Relaxed structures from a DFT study of these cases:
- an O vacancy with added 2 H near the interface of amorphous Al2O3 on amorphous InGaZnO4
- an O vacancy near the interface of amorphous Al2O3 on amorphous InGaZnO4

They can include metastable forms and reference structures, such as a clean host or a free molecule. Learned potentials proposed many of the starting structures, and made any amorphous part.

A periodic cell (Al52Ga20H2In20O157Zn20, charge +2), relaxed in r2SCAN:
271
Lattice="11 0 0 0 11 0 0 0 25.6374" pbc="T T T"
O 7.574 9.491 0.23
O 0.28 9.926 0.245
Ga 8.302 3.758 0.32
In 2.58 3.95 0.514
O 5.697 7.19 0.648
Zn 6.964 0.268 0.69
Zn 3.559 0.546 0.688
In 9.414 9.095 1.045
Ga 5.698 5.308 1.071
O 8.979 5.326 1.109
In 3.578 7.516 1.083
O 1.396 7.73 1.149
O 5.859 3.242 1.176
In 10.959 6.146 1.175
O 3.845 5.386 1.347
O 9.092 2.657 1.608
Zn 10.992 2.901 1.645
O 3.34 9.84 1.633
O 3.11 2.199 1.672
O 0.429 0.978 1.753
Zn 1.464 9.656 1.84
O 0.946 4.469 2.191
O 5.833 0.295 2.371
O 8.79 10.622 2.446
O 9.646 7.553 2.529
Ga 5.776 2.13 2.567
O 6.399 5.564 2.86
Zn 8.459 5.818 2.959
Ga 10.363 0.316 3.078
O 4.303 7.71 3.087
Ga 2.844 2.02 3.462
Zn 8.852 2.887 3.498
O 0.394 9.74 3.497
In 4.261 9.892 3.519
O 1.041 6.7 3.716
O 7.145 2.128 3.822
O 4.594 2.702 3.905
Zn 4.972 4.713 3.94
Ga 1.332 4.864 3.989
Ga 10.74 7.985 3.956
In 7.368 10.931 4.096
Zn 2.867 7.11 4.229
O 2.929 0.393 4.281
O 9.399 4.541 4.264
In 6.048 7.332 4.257
O 1.635 3.009 4.384
O 10.107 1.475 4.489
O 6.02 9.398 4.491
O 3.205 5.19 4.596
O 7.946 6.877 4.959
Zn 1.57 10.174 5.037
O 2.924 8.82 5.104
O 8.764 10.059 5.434
Ga 5.769 2.453 5.467
O 6.184 4.272 5.517
Zn 0.137 2.949 5.665
O 10.665 8.129 5.761
O 6.648 0.934 5.937
O 0.866 4.904 5.942
In 8.31 4.984 5.951
O 5.07 6.822 6.091
In 9.77 0.528 6.447
In 2.813 4.064 6.411
In 8.671 8.225 6.516
O 4.203 2.38 6.609
Zn 0.283 6.543 6.728
O 0.833 10.75 6.752
In 3.869 8.274 6.877
Zn 2.788 0.932 6.964
O 9.776 2.599 7.067
O 1.553 2.513 7.182
O 4.161 10.391 7.221
Zn 5.694 5.362 7.263
O 9.391 6.307 7.386
O 1.739 7.689 7.611
In 6.399 10.806 7.607
O 7.054 8.798 7.705
O 7.457 4.37 7.773
Ga 0.837 9.31 7.923
O 8.473 0.393 8.129
O 4.053 4.511 8.12
In 8.089 2.514 8.529
Ga 4.442 2.628 8.557
O 10.145 9.057 8.642
O 6.094 1.804 8.686
In 0.237 2.99 8.764
Zn 8.523 5.487 9.007
O 4.182 8.306 8.996
O 3.341 1.114 9.089
Ga 3.902 10.219 9.097
O 5.977 6.108 9.166
O 1.997 9.737 9.409
Zn 2.246 7.569 9.548
In 6.306 8.133 9.526
O 10.978 1.129 9.674
O 9.448 3.788 9.683
O 5.725 10.3 9.727
O 1.675 3.855 10.008
Ga 4.629 5.199 10.002
In 9.387 10.891 9.968
Zn 1.705 0.521 10.133
Ga 9.978 7.876 10.104
O 8.303 7.056 10.21
O 4.54 3.365 10.381
O 0.475 6.875 10.35
Zn 6.129 1.087 10.588
O 8.06 1.441 10.582
O 3.255 6.358 10.666
Ga 2.908 3.031 11.203
O 9.749 9.33 11.284
In 1.042 5.219 11.517
In 9.145 2.798 11.727
O 2.226 1.415 11.754
O 5.546 5.764 11.911
Zn 7.565 6.238 11.941
Ga 4.385 7.186 11.89
O 5.581 8.559 12.05
O 5.178 1.126 12.245
O 0.003 3.502 12.327
O 8.219 4.536 12.425
O 2.81 4.32 12.522
Zn 4.575 10.325 12.613
O 10.08 1.027 12.768
Ga 0.813 1.594 12.89
Ga 9.727 8.911 13.068
O 8.178 7.815 13.152
Ga 2.304 9.363 13.18
Zn 4.454 4.688 13.351
H 2.724 6.438 13.353
O 3.274 7.239 13.38
O 0.566 8.363 13.391
O 0.493 5.658 13.547
Ga 5.961 1.916 13.681
O 7.802 2.149 13.728
Ga 6.577 8.5 13.749
O 5.914 3.74 14.001
Al 7.761 4.042 14.057
O 6.19 10.247 14.099
O 1.263 10.847 14.067
Al 0.078 4.038 14.153
H 0.359 10.477 14.158
O 1.051 2.566 14.365
Al 0.597 7.033 14.59
O 9.604 9.953 14.574
In 9.299 1.099 14.814
O 9.429 3.774 14.855
O 7.445 5.593 14.997
O 3.059 9.208 15.004
O 5.679 7.643 15.214
O 4.138 5.704 15.297
O 5.336 1.455 15.407
Al 3.665 7.525 15.381
O 1.985 6.763 15.595
O 10.172 7.244 15.571
Al 6.185 10.937 15.724
O 3.093 3.418 15.85
Al 5.827 5.708 15.826
Al 2.012 10.392 15.814
O 0.672 4.309 16.031
Al 1.435 2.526 16.101
Al 2.465 5.062 16.071
Al 8.602 6.498 16.052
Al 9.828 8.982 16.071
O 7.851 0.278 16.238
O 2.299 1.01 16.327
O 8.178 8.28 16.328
Al 4.612 2.77 16.432
O 0.47 9.643 16.413
O 10.556 1.882 16.464
Al 9.805 3.566 16.684
O 5.758 4.122 16.767
O 5.5 9.746 16.811
Al 6.526 8.25 16.946
O 8.075 2.781 17.231
O 8.908 5.136 17.171
O 6.663 6.431 17.335
O 3.914 7.665 17.289
Al 7.287 4.293 17.63
O 2.718 10.123 17.642
Al 7.908 1.132 17.798
O 2.496 5.244 17.837
Al 4.191 9.296 17.896
O 4.308 1.962 17.956
O 1.541 2.61 18.057
Al 0.959 9.578 18.142
Al 2.645 1.088 18.174
Al 2.728 6.876 18.389
O 10.312 3.518 18.496
O 6.483 0.522 18.645
O 1.367 7.943 18.587
O 10.183 9.102 18.599
Al 10.893 1.801 18.666
Al 1.156 4.325 18.666
O 6.748 8.512 18.72
O 0.904 0.228 18.829
O 9.34 0.813 18.768
O 0.106 5.752 18.895
Al 9.451 5.048 19.238
Al 7.2 6.791 19.151
O 7.469 4.743 19.325
O 8.936 6.835 19.327
Al 10.682 7.436 19.306
Al 5.129 1.512 19.494
O 4.545 9.334 19.653
Al 9.47 10.31 19.692
Al 6.381 9.966 19.824
O 3.347 0.87 19.888
O 3.468 6.738 19.976
O 5.95 6.386 20.345
O 1.884 4.258 20.355
O 0.461 1.934 20.451
O 6.006 2.799 20.464
O 7.987 10.193 20.539
Al 0.981 0.216 20.739
Al 6.154 4.621 20.802
Al 4.855 7.755 20.783
O 2.055 9.761 20.843
O 5.569 0.348 20.89
O 9.776 4.71 20.959
O 0.101 7.477 21.026
Al 3.754 10.458 20.98
Al 2.956 5.477 21.095
O 10.45 10.393 21.103
Al 1.305 3.012 21.496
O 6.213 8.775 21.465
O 4.387 4.57 21.644
Al 6.609 1.658 21.84
Al 0.062 5.786 21.844
Al 1.658 8.185 21.793
O 3.616 8.283 22.019
O 1.835 6.298 22.179
Al 7.592 9.62 22.168
O 8.273 2.347 22.266
O 7.191 4.864 22.305
Al 8.872 4.202 22.409
O 1.011 0.489 22.545
O 2.702 2.468 22.507
O 0.455 3.998 22.654
O 3.87 10.946 22.776
Al 4.151 3.376 22.934
Al 10.613 10.258 22.894
O 6.984 0.108 23.023
O 9.069 9.089 23.009
O 5.615 2.401 23.14
O 9.783 5.942 23.108
Al 2.477 0.872 23.327
O 0.774 8.876 23.288
O 5.028 6.457 23.571
Al 4.147 7.926 23.647
Al 6.581 5.774 23.711
Al 9.282 7.469 23.777
Al 5.351 10.844 23.766
Al 8.72 1.739 23.888
O 10.011 0.546 24.202
O 9.326 3.55 24.218
O 7.58 7.18 24.199
Al 0.111 3.952 24.349
O 5.363 9.136 24.26
O 4.065 3.487 24.701
O 2.833 8.059 24.781
O 2.157 0.544 24.984
Al 5.722 2.656 25.029
Al 1.049 8.404 25.024
O 6.699 4.62 25.096
O 7.511 1.965 25.19
O 1.009 5.166 25.229
O 10.277 7.669 25.238
Al 6.561 8.235 25.21
O 5.206 0.824 25.253
O 0.604 2.592 25.357
Al 0.452 0.758 25.516

A periodic cell (Al52Ga20H2In20O157Zn20, charge +2), relaxed in r2SCAN:
271
Lattice="11 0 0 0 11 0 0 0 25.6374" pbc="T T T"
O 7.558 9.479 0.231
O 0.268 9.917 0.244
Ga 8.299 3.738 0.313
In 2.571 3.937 0.52
Zn 6.949 0.253 0.7
Zn 3.55 0.54 0.691
O 5.685 7.19 0.663
In 9.399 9.084 1.037
Ga 5.692 5.301 1.066
O 8.968 5.314 1.088
In 3.567 7.498 1.101
O 5.845 3.232 1.177
In 10.944 6.134 1.156
O 1.387 7.719 1.153
O 3.84 5.37 1.358
O 9.087 2.651 1.619
O 3.092 2.178 1.697
Zn 10.989 2.896 1.652
O 3.301 9.883 1.708
O 0.412 0.968 1.754
Zn 1.431 9.638 1.842
O 0.932 4.477 2.191
O 5.818 0.286 2.393
O 8.761 10.61 2.443
O 9.626 7.533 2.518
Ga 5.764 2.123 2.567
O 6.389 5.57 2.858
Zn 8.437 5.802 2.931
Ga 10.331 0.314 3.067
O 4.282 7.715 3.105
Ga 2.838 2.02 3.487
Zn 8.85 2.893 3.508
O 0.351 9.723 3.49
In 4.22 9.895 3.577
O 7.135 2.137 3.825
O 1.036 6.703 3.75
O 4.589 2.697 3.909
Zn 4.957 4.714 3.934
Ga 1.314 4.864 3.995
Ga 10.697 7.957 3.958
In 7.347 10.92 4.105
O 9.381 4.564 4.25
Zn 2.867 7.103 4.276
In 6.038 7.339 4.267
O 1.598 3.006 4.358
O 2.898 0.443 4.466
O 10.082 1.463 4.486
O 5.979 9.408 4.538
O 3.19 5.176 4.598
O 7.932 6.911 4.981
O 2.918 8.834 5.131
Zn 1.47 10.081 5.057
O 8.735 10.04 5.442
Ga 5.822 2.476 5.452
O 6.191 4.302 5.501
Zn 0.164 2.906 5.675
O 10.658 8.132 5.762
O 6.67 0.94 5.946
In 8.302 5.013 5.944
O 0.861 4.888 5.97
O 5.037 6.835 6.093
In 9.748 0.514 6.441
In 2.816 4.09 6.442
Zn 2.895 0.925 6.583
O 4.243 2.403 6.58
In 8.662 8.232 6.565
Zn 0.284 6.546 6.731
O 0.771 10.727 6.748
In 3.892 8.314 6.911
O 9.796 2.594 7.063
O 1.605 2.456 7.171
Zn 5.684 5.389 7.281
O 4.151 10.453 7.251
O 9.393 6.312 7.386
O 1.754 7.688 7.614
In 6.418 10.816 7.629
O 7.451 4.379 7.763
O 7.044 8.806 7.769
Ga 0.839 9.298 7.927
O 8.498 0.397 8.148
O 4.06 4.52 8.108
In 8.101 2.528 8.524
Ga 4.475 2.655 8.509
O 6.115 1.81 8.643
In 0.238 3.036 8.723
O 10.153 9.043 8.655
Zn 8.495 5.514 9.006
O 4.171 8.352 9.022
Ga 3.902 10.278 9.127
O 6.01 6.153 9.167
O 3.434 1.201 9.298
O 1.996 9.799 9.377
Zn 2.295 7.536 9.544
In 6.292 8.178 9.631
O 9.455 3.816 9.654
O 10.918 1.241 9.787
O 5.724 10.346 9.752
Zn 1.655 0.63 9.869
O 1.713 3.799 9.994
In 9.374 10.898 10.002
Ga 4.762 5.239 10.128
Ga 10.025 7.858 10.123
O 8.344 7.052 10.234
O 4.681 3.388 10.347
O 0.531 6.857 10.352
Zn 6.095 1.158 10.581
O 8.038 1.466 10.58
O 3.284 6.332 10.697
Ga 3.029 3.014 11.076
O 9.769 9.328 11.283
In 1.198 5.226 11.552
In 9.173 2.819 11.685
O 2.226 1.377 11.753
O 5.552 5.761 11.931
Zn 7.602 6.238 11.952
Ga 4.351 7.169 12.015
O 5.671 8.501 11.969
H 2.923 0.804 12.143
O 5.093 1.163 12.235
O 0.056 3.442 12.303
O 8.222 4.518 12.413
O 2.861 4.175 12.475
Zn 4.678 10.267 12.594
O 10.03 1.012 12.758
Ga 0.739 1.592 12.926
Ga 9.768 8.898 13.066
O 8.223 7.793 13.158
Ga 2.449 9.245 13.22
O 3.276 7.423 13.416
O 0.604 8.376 13.363
Zn 4.352 4.731 13.458
O 0.474 5.624 13.507
Ga 5.913 1.953 13.668
O 7.758 2.139 13.731
Ga 6.616 8.469 13.733
O 5.887 3.766 13.975
Al 7.742 4.024 14.041
O 1.284 10.866 14.03
Al 0.075 4.027 14.143
O 6.198 10.222 14.058
H 0.401 10.452 14.091
O 1.081 2.573 14.363
Al 0.666 7.013 14.514
O 9.594 9.946 14.56
In 9.258 1.086 14.812
O 9.425 3.752 14.832
O 7.454 5.58 14.985
O 3.077 9.261 15.067
O 5.724 7.634 15.201
O 4.142 5.711 15.269
Al 3.642 7.527 15.291
O 5.302 1.445 15.385
O 10.209 7.236 15.485
O 1.977 6.766 15.616
Al 6.164 10.929 15.689
O 3.09 3.435 15.843
Al 5.833 5.725 15.818
Al 1.988 10.421 15.804
O 0.66 4.307 16.024
Al 8.657 6.479 15.989
Al 9.856 8.954 16.029
Al 1.428 2.536 16.108
Al 2.452 5.076 16.071
O 7.821 0.281 16.224
O 2.294 1.027 16.33
O 8.218 8.241 16.332
O 10.547 1.879 16.447
Al 4.604 2.772 16.427
O 0.463 9.656 16.414
Al 9.796 3.559 16.674
O 5.755 4.122 16.744
O 5.518 9.737 16.795
Al 6.551 8.238 16.935
O 8.916 5.143 17.148
O 8.067 2.788 17.22
O 6.643 6.418 17.346
O 3.917 7.659 17.262
Al 7.284 4.314 17.61
O 2.717 10.142 17.66
Al 7.895 1.136 17.786
O 2.493 5.239 17.837
Al 4.187 9.29 17.86
O 4.302 1.967 17.953
O 1.532 2.611 18.059
Al 0.96 9.577 18.143
Al 2.641 1.083 18.175
Al 2.735 6.881 18.365
O 10.302 3.515 18.491
O 6.476 0.527 18.644
O 1.37 7.939 18.584
O 10.193 9.099 18.62
Al 10.885 1.8 18.67
Al 1.155 4.326 18.668
O 6.764 8.514 18.711
O 0.893 0.229 18.835
O 9.329 0.812 18.757
O 0.104 5.747 18.903
Al 7.202 6.79 19.143
Al 9.448 5.043 19.239
O 7.471 4.737 19.315
O 8.936 6.828 19.336
Al 10.683 7.434 19.308
Al 5.124 1.515 19.489
O 4.546 9.334 19.634
Al 9.466 10.312 19.689
Al 6.378 9.966 19.808
O 3.341 0.88 19.892
O 3.468 6.736 19.962
O 5.952 6.386 20.343
O 1.887 4.253 20.355
O 0.452 1.933 20.456
O 5.997 2.8 20.467
O 7.981 10.197 20.536
Al 0.975 0.214 20.74
Al 6.154 4.622 20.795
Al 4.849 7.758 20.764
O 2.056 9.761 20.847
O 5.563 0.348 20.887
O 9.774 4.7 20.96
O 0.099 7.473 21.031
Al 3.755 10.463 20.966
Al 2.957 5.479 21.086
O 10.441 10.396 21.107
Al 1.306 3.009 21.495
O 6.205 8.776 21.461
O 4.385 4.574 21.651
Al 6.599 1.656 21.836
Al 0.06 5.78 21.842
Al 1.658 8.179 21.788
O 3.613 8.264 22.018
O 1.833 6.292 22.177
Al 7.586 9.618 22.159
O 8.263 2.341 22.265
O 7.187 4.859 22.305
Al 8.868 4.193 22.407
O 2.699 2.461 22.51
O 1.005 0.483 22.55
O 0.455 3.991 22.654
O 3.868 10.938 22.775
Al 4.144 3.374 22.935
Al 10.609 10.251 22.892
O 6.983 0.106 23.026
O 9.061 9.081 23.007
O 5.607 2.395 23.145
O 9.78 5.932 23.109
Al 2.475 0.863 23.326
O 0.774 8.87 23.289
O 5.021 6.448 23.607
Al 4.14 7.919 23.649
Al 6.575 5.763 23.711
Al 9.274 7.46 23.771
Al 5.347 10.837 23.764
Al 8.706 1.721 23.883
O 10.004 0.537 24.206
O 9.323 3.535 24.217
O 7.575 7.166 24.206
Al 0.108 3.941 24.346
O 5.357 9.13 24.259
O 4.053 3.473 24.707
O 2.836 8.069 24.8
O 2.152 0.533 24.987
Al 5.715 2.648 25.03
Al 1.045 8.399 25.022
O 6.689 4.607 25.097
O 7.505 1.956 25.195
O 1.008 5.157 25.225
O 10.271 7.662 25.234
Al 6.547 8.221 25.208
O 5.201 0.811 25.26
O 0.604 2.586 25.364
Al 0.444 0.752 25.514

A periodic cell (Al52Ga20H2In20O157Zn20, charge +2), relaxed in r2SCAN:
271
Lattice="11 0 0 0 11 0 0 0 25.6374" pbc="T T T"
O 7.548 9.475 0.227
O 0.252 9.909 0.24
Ga 8.297 3.728 0.292
In 2.565 3.937 0.512
Zn 6.918 0.242 0.685
Zn 3.526 0.538 0.673
O 5.678 7.197 0.673
In 9.385 9.077 1.034
Ga 5.685 5.305 1.056
O 8.96 5.311 1.063
In 10.932 6.129 1.129
In 3.556 7.5 1.106
O 1.374 7.713 1.147
O 5.824 3.229 1.17
O 3.833 5.37 1.359
O 9.08 2.656 1.615
Zn 10.985 2.893 1.637
O 0.396 0.961 1.741
O 3.066 2.172 1.691
O 3.284 9.891 1.715
Zn 1.415 9.633 1.838
O 0.916 4.485 2.183
O 5.811 0.284 2.394
O 9.61 7.523 2.519
O 8.756 10.591 2.462
Ga 5.759 2.121 2.559
O 6.384 5.582 2.854
Zn 8.424 5.793 2.899
Ga 10.326 0.312 3.064
O 4.262 7.728 3.118
Ga 2.827 2.019 3.484
Zn 8.844 2.901 3.503
O 0.346 9.722 3.496
In 4.206 9.906 3.584
O 7.128 2.145 3.818
O 1.037 6.724 3.76
O 4.579 2.701 3.896
Zn 4.949 4.718 3.917
Ga 1.312 4.883 3.979
Ga 10.678 7.956 3.959
In 7.338 10.924 4.108
O 9.353 4.583 4.243
O 1.596 3.026 4.35
Zn 2.86 7.123 4.311
In 6.019 7.348 4.279
O 2.876 0.445 4.477
O 10.077 1.463 4.482
O 5.964 9.418 4.548
O 3.188 5.192 4.588
O 7.903 6.944 5.025
Zn 1.445 10.063 5.08
O 2.917 8.845 5.183
Ga 5.813 2.49 5.439
O 6.176 4.316 5.498
O 8.705 10.056 5.486
Zn 0.153 2.923 5.655
O 10.644 8.152 5.765
O 6.649 0.949 5.934
In 8.286 5.038 5.942
O 0.85 4.911 5.96
O 5.029 6.862 6.121
In 2.803 4.101 6.419
In 9.747 0.531 6.451
Zn 2.885 0.931 6.584
O 4.229 2.409 6.561
In 8.641 8.252 6.595
Zn 0.281 6.571 6.728
O 0.765 10.727 6.776
O 9.783 2.614 7.038
In 3.892 8.334 6.963
O 1.592 2.467 7.147
Zn 5.67 5.406 7.296
O 4.18 10.479 7.308
O 9.39 6.343 7.396
In 6.41 10.856 7.636
O 1.724 7.702 7.69
O 7.441 4.414 7.765
O 7.041 8.867 7.86
Ga 0.826 9.323 7.984
O 4.036 4.534 8.086
O 8.478 0.429 8.154
In 8.118 2.567 8.513
Ga 4.445 2.677 8.479
O 6.106 1.834 8.608
In 0.244 3.058 8.703
O 10.147 9.071 8.727
Zn 8.512 5.527 9.012
O 4.178 8.396 9.065
O 5.974 6.161 9.191
Ga 3.899 10.324 9.185
O 3.395 1.247 9.287
O 1.997 9.823 9.431
O 9.482 3.853 9.623
Zn 2.291 7.61 9.62
O 10.897 1.249 9.728
In 6.284 8.174 9.689
Zn 1.629 0.659 9.9
O 1.714 3.825 9.975
O 5.641 10.413 9.988
In 9.343 10.939 10.018
Ga 4.734 5.239 10.15
Ga 9.97 7.912 10.204
O 4.664 3.385 10.319
O 8.333 7.039 10.256
Zn 6.101 1.397 10.558
O 8.056 1.55 10.57
O 0.546 7.064 10.641
O 3.256 6.342 10.717
Ga 3 2.994 11.061
O 9.597 9.379 11.34
In 1.197 5.214 11.575
In 9.234 2.826 11.71
O 2.25 1.345 11.762
O 5.76 8.375 11.928
O 5.494 5.706 11.967
Zn 7.57 6.224 11.977
H 3.025 0.828 12.079
Ga 4.328 7.138 12.058
O 5.171 1.296 12.218
Zn 5.04 10.327 12.169
O 10.998 3.611 12.287
O 8.167 4.496 12.4
H 0.574 7.857 12.403
O 2.875 4.149 12.459
O 10.101 0.975 12.764
Ga 0.872 1.152 13.129
Ga 9.57 9.002 13.146
O 8.181 7.741 13.217
O 0.292 8.187 13.281
Ga 3.085 9.597 13.327
O 3.26 7.624 13.411
Zn 4.371 4.638 13.45
O 0.67 5.594 13.613
Ga 5.976 1.953 13.704
O 7.82 2.136 13.744
Ga 6.59 8.433 13.774
O 1.606 10.652 13.905
O 6.32 10.216 14.017
O 5.92 3.76 14.053
Al 0.106 3.979 14.093
Al 7.776 4.027 14.056
O 1.025 2.465 14.328
Al 0.637 6.983 14.618
O 9.529 9.919 14.693
In 9.288 1.044 14.832
O 9.454 3.793 14.834
O 7.461 5.571 15.009
O 4.124 5.709 15.219
O 5.705 7.604 15.218
O 3.317 9.326 15.203
Al 3.67 7.542 15.322
O 5.314 1.408 15.377
O 10.224 7.225 15.612
O 2.004 6.823 15.663
Al 1.995 10.399 15.691
Al 6.194 10.893 15.663
O 3.099 3.41 15.797
Al 5.819 5.685 15.803
O 0.698 4.273 15.998
Al 2.458 5.066 16.037
Al 8.649 6.473 16.023
Al 1.431 2.517 16.082
O 7.816 0.301 16.239
Al 9.857 8.948 16.192
O 2.258 0.988 16.304
Al 4.605 2.741 16.407
O 8.191 8.211 16.358
O 0.54 9.603 16.361
O 10.536 1.874 16.456
Al 9.787 3.556 16.666
O 5.724 4.108 16.758
O 5.57 9.723 16.806
Al 6.538 8.199 16.962
O 8.051 2.804 17.226
O 8.917 5.135 17.175
O 3.953 7.647 17.287
O 6.629 6.375 17.358
Al 7.26 4.33 17.616
O 2.748 10.161 17.71
Al 7.874 1.151 17.788
O 2.505 5.227 17.81
Al 4.209 9.297 17.843
O 4.294 1.937 17.929
O 1.541 2.588 18.038
Al 2.64 1.055 18.149
Al 1.018 9.577 18.088
Al 2.737 6.87 18.35
O 10.314 3.507 18.476
O 10.155 9.088 18.452
Al 10.88 1.786 18.636
Al 1.165 4.307 18.639
O 1.369 7.941 18.573
O 6.468 0.527 18.655
O 9.316 0.808 18.742
O 6.753 8.482 18.732
O 0.865 0.202 18.811
O 0.115 5.737 18.872
Al 9.454 5.037 19.208
Al 7.201 6.765 19.161
O 7.46 4.741 19.326
O 8.943 6.827 19.317
Al 10.689 7.423 19.259
Al 5.108 1.513 19.48
O 4.552 9.335 19.633
Al 9.466 10.284 19.625
Al 6.375 9.96 19.803
O 3.328 0.891 19.891
O 3.458 6.727 19.954
O 1.884 4.239 20.335
O 0.445 1.913 20.431
O 5.944 6.382 20.363
O 5.977 2.802 20.459
O 7.992 10.17 20.509
Al 0.971 0.194 20.706
Al 6.141 4.618 20.799
Al 4.841 7.759 20.755
O 2.066 9.753 20.837
O 5.558 0.349 20.888
O 9.765 4.702 20.935
Al 3.754 10.471 20.949
O 0.096 7.476 20.988
O 10.451 10.334 21.046
Al 2.944 5.47 21.074
Al 1.292 2.995 21.469
O 6.194 8.78 21.469
O 4.37 4.571 21.657
Al 6.586 1.659 21.822
Al 0.043 5.782 21.81
Al 1.656 8.169 21.765
O 3.603 8.234 22.017
Al 7.586 9.617 22.14
O 8.252 2.337 22.247
O 1.81 6.279 22.157
O 7.181 4.849 22.305
Al 8.866 4.186 22.387
O 0.982 0.463 22.52
O 2.677 2.448 22.503
O 0.429 3.972 22.63
O 3.855 10.928 22.764
Al 4.124 3.36 22.928
Al 10.6 10.229 22.851
O 6.987 0.105 23.019
O 9.057 9.073 22.988
O 5.593 2.385 23.138
O 9.774 5.932 23.087
Al 2.45 0.842 23.303
O 0.765 8.854 23.271
O 5.017 6.445 23.635
Al 4.132 7.914 23.648
Al 6.571 5.757 23.707
Al 5.34 10.835 23.746
Al 9.267 7.455 23.758
Al 8.685 1.702 23.863
O 9.99 0.523 24.181
O 9.312 3.526 24.203
O 7.571 7.162 24.203
Al 0.1 3.924 24.324
O 5.347 9.13 24.255
O 4.04 3.465 24.7
O 2.829 8.072 24.802
O 2.13 0.517 24.966
Al 5.702 2.644 25.023
Al 1.036 8.398 25.009
O 6.681 4.603 25.096
O 7.493 1.952 25.187
O 1.001 5.14 25.207
O 10.262 7.657 25.224
Al 6.536 8.216 25.199
O 5.186 0.804 25.251
O 0.587 2.573 25.352
Al 0.422 0.74 25.495
